Relaxed point defects in Sr3MoO6 (R-3)

Each is one defect in a periodic cell, named by the atoms that it adds and removes. Nearby atoms may have rearranged, and its site needn't be the most stable one. Unless it was free, the lattice is the bulk crystal's, which may come from another functional.

Ge in place of one Mo atom (GeMo5O36Sr18, charge -2), relaxed in r2SCAN:
60
Lattice="4.909 -8.5026 0 -4.909 -8.5026 0 0 0 -11.4488" pbc="T T T"
Ge 0.001 -0.005 -11.446
O -1.01 -12.592 -10.61
O 1.593 -11.587 -10.609
O -0.581 -9.836 -10.608
O 3.318 -8.279 -10.324
O -3.916 -7.242 -10.325
O 0.597 -1.495 -10.325
Sr 0.969 -7.971 -9.995
Sr -2.477 -5.362 -9.992
Sr 1.51 -3.683 -9.993
Mo 0.001 -11.339 -9.534
Sr -0.896 -14.768 -9.187
Sr 3.418 -10.405 -9.185
Sr -2.518 -8.848 -9.189
O -0.955 -6.909 -8.736
O 1.549 -5.88 -8.741
O -0.593 -4.226 -8.741
O 0.611 -12.841 -8.472
O -1.602 -11.114 -8.469
O 0.998 -10.063 -8.469
Mo 0.001 -5.671 -7.641
O -0.624 -15.512 -6.792
O 3.927 -9.791 -6.792
O -3.302 -8.712 -6.794
O 0.588 -7.127 -6.479
O -1.553 -5.449 -6.48
O 0.97 -4.434 -6.482
Sr 0.918 -13.64 -6.177
Sr -2.449 -10.983 -6.173
Sr 1.536 -9.394 -6.173
Mo 0.002 -0.002 -5.724
Sr -1.534 -7.613 -5.273
Sr 2.452 -6.027 -5.275
Sr -0.915 -3.371 -5.272
O -0.966 -12.575 -4.967
O 1.556 -11.56 -4.969
O -0.586 -9.882 -4.968
O 3.306 -8.297 -4.652
O -3.925 -7.218 -4.653
O 0.627 -1.498 -4.656
Mo 0.003 -11.339 -3.806
O -0.995 -6.946 -2.977
O 1.604 -5.893 -2.978
O -0.608 -4.167 -2.975
O 0.595 -12.785 -2.708
O -1.545 -11.129 -2.708
O 0.958 -10.101 -2.711
Sr 2.52 -8.16 -2.258
Sr -3.415 -6.607 -2.257
Sr 0.901 -2.241 -2.262
Mo 0.001 -5.67 -1.913
Sr -1.508 -13.325 -1.454
Sr 2.479 -11.651 -1.455
Sr -0.967 -9.038 -1.452
O -0.598 -15.514 -1.123
O 3.918 -9.768 -1.123
O -3.316 -8.734 -1.125
O 0.585 -7.172 -0.839
O -1.59 -5.422 -0.836
O 1.012 -4.416 -0.838

Ge in place of one Mo atom (GeMo5O36Sr18), loosely relaxed in r2SCAN:
60
Lattice="4.909 -8.5026 0 -4.909 -8.5026 0 0 0 -11.4488" pbc="T T T"
O -0.999 -12.603 -10.63
O 1.612 -11.549 -10.576
O -0.624 -9.827 -10.545
O 3.314 -8.296 -10.541
O -3.951 -7.282 -10.348
O 0.579 -1.441 -10.309
Sr 1.513 -3.707 -9.984
Sr 0.914 -7.973 -9.886
Sr -2.468 -5.312 -9.928
Mo -0.036 -11.357 -9.522
Sr 3.358 -10.345 -9.155
Sr -0.979 -14.808 -9.149
Sr -2.53 -8.829 -8.997
O -0.989 -6.873 -8.716
O 1.504 -5.833 -8.737
O -0.615 -4.131 -8.669
O 0.544 -12.899 -8.489
O -1.625 -11.129 -8.457
O 1 -10.118 -8.428
O 3.386 -8.238 -7.598
Mo -0.02 -5.638 -7.589
O -0.68 -15.737 -6.859
O -3.391 -8.778 -6.707
O 0.544 -7.109 -6.468
O -1.586 -5.441 -6.464
O 0.948 -4.463 -6.411
Sr 0.903 -13.649 -6.199
Sr 1.526 -9.357 -6.172
Sr -2.446 -11.024 -6.122
Ge -4.71 -8.488 -5.412
Sr -1.54 -7.632 -5.258
Sr 2.469 -6.094 -5.265
Sr -0.946 -3.494 -5.103
O 1.554 -11.579 -5.017
O -0.946 -12.621 -4.919
O -0.564 -9.9 -4.93
O 3.379 -8.475 -4.738
O 0.588 -1.635 -4.673
O -3.905 -7.101 -4.584
Mo 0.039 -11.36 -3.821
O 1.641 -5.94 -2.963
O -0.931 -6.99 -2.936
O -0.608 -4.225 -2.896
O 0.656 -12.789 -2.688
O -1.5 -11.145 -2.685
O 1.018 -10.133 -2.7
Sr 2.544 -8.219 -2.402
Sr 0.978 -2.345 -2.368
Sr -3.296 -6.541 -2.314
Mo 0.056 -5.739 -1.834
Sr -1.48 -13.323 -1.493
Sr 2.487 -11.707 -1.42
Sr -0.872 -9.092 -1.433
O -0.511 -15.574 -1.215
O 4.018 -9.795 -1.185
O -3.31 -8.757 -1.163
O 0.665 -7.217 -0.795
O -1.531 -5.492 -0.757
O 1.061 -4.434 -0.827
Mo -4.871 -8.517 -0.066

Ge in place of one Mo atom (GeMo5O36Sr18, charge +2), loosely relaxed in r2SCAN:
60
Lattice="4.909 -8.5026 0 -4.909 -8.5026 0 0 0 -11.4488" pbc="T T T"
O -1.005 -12.479 -10.716
O 1.624 -11.533 -10.564
O -0.618 -9.782 -10.539
O 3.349 -8.325 -10.387
O -3.907 -7.291 -10.349
O 0.594 -1.439 -10.273
Sr 1.508 -3.683 -9.974
Sr 0.923 -7.959 -9.928
Sr -2.44 -5.32 -9.919
Sr -0.989 -14.621 -9.492
Mo -0.029 -11.3 -9.535
Sr 3.352 -10.431 -9.171
Sr -2.496 -8.805 -8.987
O 1.533 -5.843 -8.752
O -0.957 -6.886 -8.735
O -0.59 -4.158 -8.672
O 0.518 -12.89 -8.544
O -1.603 -11.114 -8.457
O 1.026 -10.085 -8.431
Mo 0.006 -5.66 -7.601
O 3.993 -7.071 -7.215
O 4.037 -8.464 -7.098
O -3.348 -8.691 -6.64
O 0.592 -7.135 -6.491
O -1.583 -5.502 -6.5
O 0.94 -4.478 -6.417
Sr 0.891 -13.681 -6.253
Sr 1.484 -9.401 -6.151
Sr -2.435 -11.05 -6.131
Ge -4.709 -8.587 -5.341
Sr -1.481 -7.621 -5.216
Sr 2.443 -6.053 -5.239
Sr -0.977 -3.614 -5.091
O -0.94 -12.633 -4.95
O 1.546 -11.604 -5.045
O -0.56 -9.908 -4.97
O 3.384 -8.351 -4.712
O 0.519 -1.725 -4.704
O -3.941 -7.151 -4.584
Mo 0.037 -11.375 -3.838
O 1.588 -5.918 -2.965
O -0.984 -6.978 -2.916
O -0.641 -4.218 -2.852
O -1.53 -11.134 -2.75
O 0.631 -12.789 -2.702
O 1.007 -10.133 -2.739
Sr 2.509 -8.198 -2.353
Sr 0.941 -2.361 -2.356
Sr -3.355 -6.541 -2.281
Mo 0.027 -5.729 -1.808
Sr -1.509 -13.288 -1.543
Sr 2.443 -11.695 -1.417
Sr -0.895 -9.106 -1.449
O -3.35 -8.769 -1.163
O -0.572 -15.546 -1.081
O 3.986 -9.774 -1.135
O 0.654 -7.225 -0.815
O -1.567 -5.503 -0.754
O 1.034 -4.448 -0.803
Mo -4.858 -8.545 -0.021

Ge in place of one Mo atom (GeMo5O36Sr18, charge -1, atomic moments summing to 0.9 μB), loosely relaxed in r2SCAN:
60
Lattice="4.909 -8.5026 0 -4.909 -8.5026 0 0 0 -11.4488" pbc="T T T"
Ge 0.001 -0.004 -11.447
O -1.002 -12.59 -10.609
O 1.604 -11.572 -10.607
O -0.591 -9.83 -10.605
O 3.354 -8.278 -10.326
O -3.939 -7.264 -10.326
O 0.587 -1.471 -10.34
Sr 0.951 -7.962 -9.992
Sr -2.465 -5.346 -9.991
Sr 1.513 -3.688 -9.998
Mo 0.004 -11.334 -9.536
Sr -0.919 -14.713 -9.15
Sr 3.414 -10.434 -9.142
Sr -2.497 -8.863 -9.147
O -0.961 -6.912 -8.752
O 1.548 -5.88 -8.756
O -0.594 -4.227 -8.755
O 0.617 -12.837 -8.475
O -1.596 -11.117 -8.468
O 1.005 -10.057 -8.476
Mo 0 -5.672 -7.642
O -0.619 -15.511 -6.798
O 3.927 -9.79 -6.792
O -3.302 -8.716 -6.792
O 0.585 -7.127 -6.493
O -1.551 -5.451 -6.494
O 0.967 -4.438 -6.496
Sr 0.918 -13.638 -6.17
Sr -2.451 -10.983 -6.166
Sr 1.539 -9.395 -6.169
Mo 0.002 -0.002 -5.724
Sr -1.536 -7.617 -5.277
Sr 2.456 -6.025 -5.282
Sr -0.918 -3.369 -5.277
O -0.965 -12.571 -4.951
O 1.554 -11.559 -4.953
O -0.582 -9.882 -4.953
O 3.305 -8.293 -4.655
O -3.923 -7.219 -4.656
O 0.623 -1.499 -4.651
Mo 0.003 -11.337 -3.805
O -1.003 -6.952 -2.972
O 1.598 -5.892 -2.981
O -0.615 -4.173 -2.973
O 0.597 -12.783 -2.692
O -1.545 -11.129 -2.691
O 0.964 -10.098 -2.694
Sr 2.5 -8.147 -2.3
Sr -3.412 -6.577 -2.304
Sr 0.921 -2.296 -2.298
Mo -0.001 -5.675 -1.912
Sr -1.51 -13.322 -1.45
Sr 2.468 -11.663 -1.456
Sr -0.949 -9.047 -1.456
O -0.585 -15.539 -1.107
O 3.942 -9.746 -1.121
O -3.351 -8.732 -1.121
O 0.594 -7.179 -0.843
O -1.601 -5.437 -0.84
O 1.005 -4.418 -0.839

Ge in place of one Mo atom (GeMo5O36Sr18, charge +1, atomic moments summing to 0.8 μB), loosely relaxed in r2SCAN:
60
Lattice="4.909 -8.5026 0 -4.909 -8.5026 0 0 0 -11.4488" pbc="T T T"
O -1.01 -12.519 -10.678
O 1.612 -11.537 -10.593
O -0.625 -9.781 -10.533
O 3.323 -8.291 -10.511
O -3.94 -7.268 -10.342
O 0.583 -1.435 -10.282
Sr 1.502 -3.679 -9.951
Sr 0.905 -7.93 -9.908
Sr -2.45 -5.303 -9.922
Mo -0.031 -11.305 -9.54
Sr -0.986 -14.646 -9.361
Sr 3.342 -10.391 -9.218
Sr -2.536 -8.818 -8.99
O -0.996 -6.867 -8.677
O 1.502 -5.811 -8.72
O -0.622 -4.128 -8.637
O 0.538 -12.868 -8.514
O 1.035 -10.075 -8.46
O -1.599 -11.103 -8.446
O 3.325 -7.967 -7.668
Mo -0.014 -5.633 -7.562
O -0.75 -15.631 -7.058
O -3.622 -8.826 -6.735
O 0.574 -7.113 -6.452
O -1.573 -5.455 -6.423
O 0.949 -4.465 -6.375
Sr 0.919 -13.636 -6.217
Sr 1.451 -9.403 -6.173
Sr -2.436 -11.047 -6.115
Ge -4.65 -8.616 -5.242
Sr -1.503 -7.622 -5.218
Sr 2.444 -6.069 -5.215
O 1.563 -11.589 -5.037
Sr -0.927 -3.509 -5.046
O -0.936 -12.641 -4.935
O -0.581 -9.913 -4.936
O 3.402 -8.55 -4.879
O -3.913 -7.138 -4.56
O 0.699 -1.69 -4.493
Mo 0.05 -11.383 -3.819
O 1.657 -5.953 -2.951
O -0.933 -7.007 -2.92
O -0.582 -4.247 -2.852
O 0.676 -12.807 -2.705
O -1.469 -11.167 -2.687
O 1.046 -10.151 -2.731
Sr 2.555 -8.234 -2.4
Sr -3.289 -6.554 -2.276
Sr 1.014 -2.41 -2.236
Mo 0.063 -5.767 -1.81
Sr -1.47 -13.339 -1.517
Sr 2.493 -11.727 -1.418
Sr -0.859 -9.11 -1.444
O -0.518 -15.576 -1.19
O 4.014 -9.798 -1.158
O -3.306 -8.765 -1.127
O 0.695 -7.269 -0.822
O 1.079 -4.5 -0.767
O -1.513 -5.529 -0.734
Mo -4.871 -8.521 -0.046

Ge in place of one Mo atom (GeMo5O36Sr18, charge +4), loosely relaxed in r2SCAN:
60
Lattice="4.909 -8.5026 0 -4.909 -8.5026 0 0 0 -11.4488" pbc="T T T"
O -1.083 -12.37 -10.808
O 1.505 -11.614 -10.719
O -0.692 -9.7 -10.512
O -3.88 -7.339 -10.328
O 0.623 -1.37 -10.249
Sr -2.424 -5.364 -9.953
Sr 1.506 -3.661 -9.973
Sr 0.84 -7.895 -9.882
Sr -0.943 -14.455 -9.659
Mo -0.071 -11.238 -9.614
Sr 3.288 -10.617 -9.464
O 3.238 -8.2 -9.023
Sr -2.521 -8.809 -8.844
O 1.529 -5.801 -8.768
O -0.993 -6.887 -8.695
O -0.609 -4.179 -8.704
O 0.515 -12.872 -8.62
O 1.068 -10.114 -8.565
O -1.589 -11.136 -8.458
O 3.356 -8.03 -7.649
Mo 0.002 -5.632 -7.579
O -0.85 -15.435 -7.33
O -3.637 -8.802 -6.686
O 0.612 -7.149 -6.546
O -1.556 -5.486 -6.479
O 0.93 -4.475 -6.409
Sr 0.904 -13.653 -6.303
Sr 1.464 -9.451 -6.248
Sr -2.446 -11.073 -6.113
Ge -4.647 -8.615 -5.2
Sr -1.469 -7.63 -5.202
Sr 2.443 -6.064 -5.246
O 1.555 -11.615 -5.08
Sr -0.955 -3.548 -5.083
O -0.926 -12.646 -4.957
O -0.558 -9.923 -4.994
O 3.406 -8.446 -4.939
O -3.882 -7.144 -4.545
O 0.623 -1.719 -4.503
Mo 0.062 -11.384 -3.88
O 1.651 -5.966 -2.958
O -0.935 -7.031 -2.898
O -0.592 -4.276 -2.867
O -1.487 -11.151 -2.754
O 1.072 -10.146 -2.785
O 0.662 -12.8 -2.73
Sr 2.551 -8.225 -2.404
Sr -3.255 -6.471 -2.338
Sr 1.028 -2.514 -2.311
Mo 0.075 -5.793 -1.804
Sr -1.473 -13.312 -1.588
Sr 2.471 -11.725 -1.487
Sr -0.787 -9.153 -1.475
O -3.303 -8.791 -1.301
O -0.649 -15.6 -0.805
O 0.753 -7.289 -0.826
O -1.51 -5.54 -0.75
O 1.067 -4.508 -0.786
O 3.858 -9.7 -0.742
Mo -4.596 -8.566 -0.097

Ge in place of one Mo atom (GeMo5O36Sr18, charge +3, atomic moments summing to 0.9 μB), loosely relaxed in r2SCAN:
60
Lattice="4.909 -8.5026 0 -4.909 -8.5026 0 0 0 -11.4488" pbc="T T T"
O -1.097 -12.33 -10.798
O 1.495 -11.61 -10.721
O -0.693 -9.673 -10.486
O -3.871 -7.308 -10.279
O 0.647 -1.38 -10.211
Sr 0.838 -7.859 -9.903
Sr -2.428 -5.347 -9.911
Sr 1.495 -3.663 -9.915
Sr -0.961 -14.389 -9.643
Mo -0.064 -11.227 -9.59
O 3.328 -8.217 -9.59
Sr 3.283 -10.647 -9.481
Sr -2.496 -8.804 -8.831
O -0.983 -6.875 -8.666
O 1.561 -5.807 -8.684
O -0.608 -4.174 -8.659
O 0.508 -12.842 -8.587
O 1.097 -10.075 -8.578
O -1.585 -11.108 -8.429
O 3.476 -8.32 -8.128
O 4.219 -7.362 -7.585
Mo 0.009 -5.647 -7.543
O -3.608 -8.788 -6.649
O 0.588 -7.141 -6.47
O -1.565 -5.478 -6.426
O 0.93 -4.463 -6.365
Sr 0.923 -13.623 -6.282
Sr 1.439 -9.441 -6.269
Sr -2.46 -11.064 -6.088
Ge -4.659 -8.606 -5.191
Sr -1.48 -7.605 -5.169
Sr 2.438 -6.066 -5.238
O 1.55 -11.595 -5.071
Sr -0.953 -3.533 -5.065
O -0.927 -12.643 -4.959
O -0.572 -9.915 -4.986
O 3.387 -8.455 -5.039
O -3.97 -7.111 -4.518
O 0.614 -1.676 -4.44
Mo 0.045 -11.369 -3.876
O 1.648 -5.965 -2.961
O -0.969 -7.023 -2.867
O 1.063 -10.134 -2.775
O -0.587 -4.261 -2.85
O 0.645 -12.793 -2.717
O -1.503 -11.135 -2.749
Sr 2.549 -8.216 -2.38
Sr -3.281 -6.472 -2.295
Sr 0.999 -2.486 -2.244
Mo 0.06 -5.782 -1.795
Sr -1.494 -13.297 -1.581
Sr 2.458 -11.725 -1.477
Sr -0.802 -9.15 -1.447
O -3.326 -8.761 -1.215
O -0.654 -15.576 -0.778
O 0.749 -7.289 -0.835
O 1.061 -4.507 -0.752
O 3.879 -9.709 -0.742
O -1.511 -5.535 -0.723
Mo -4.629 -8.542 -0.012
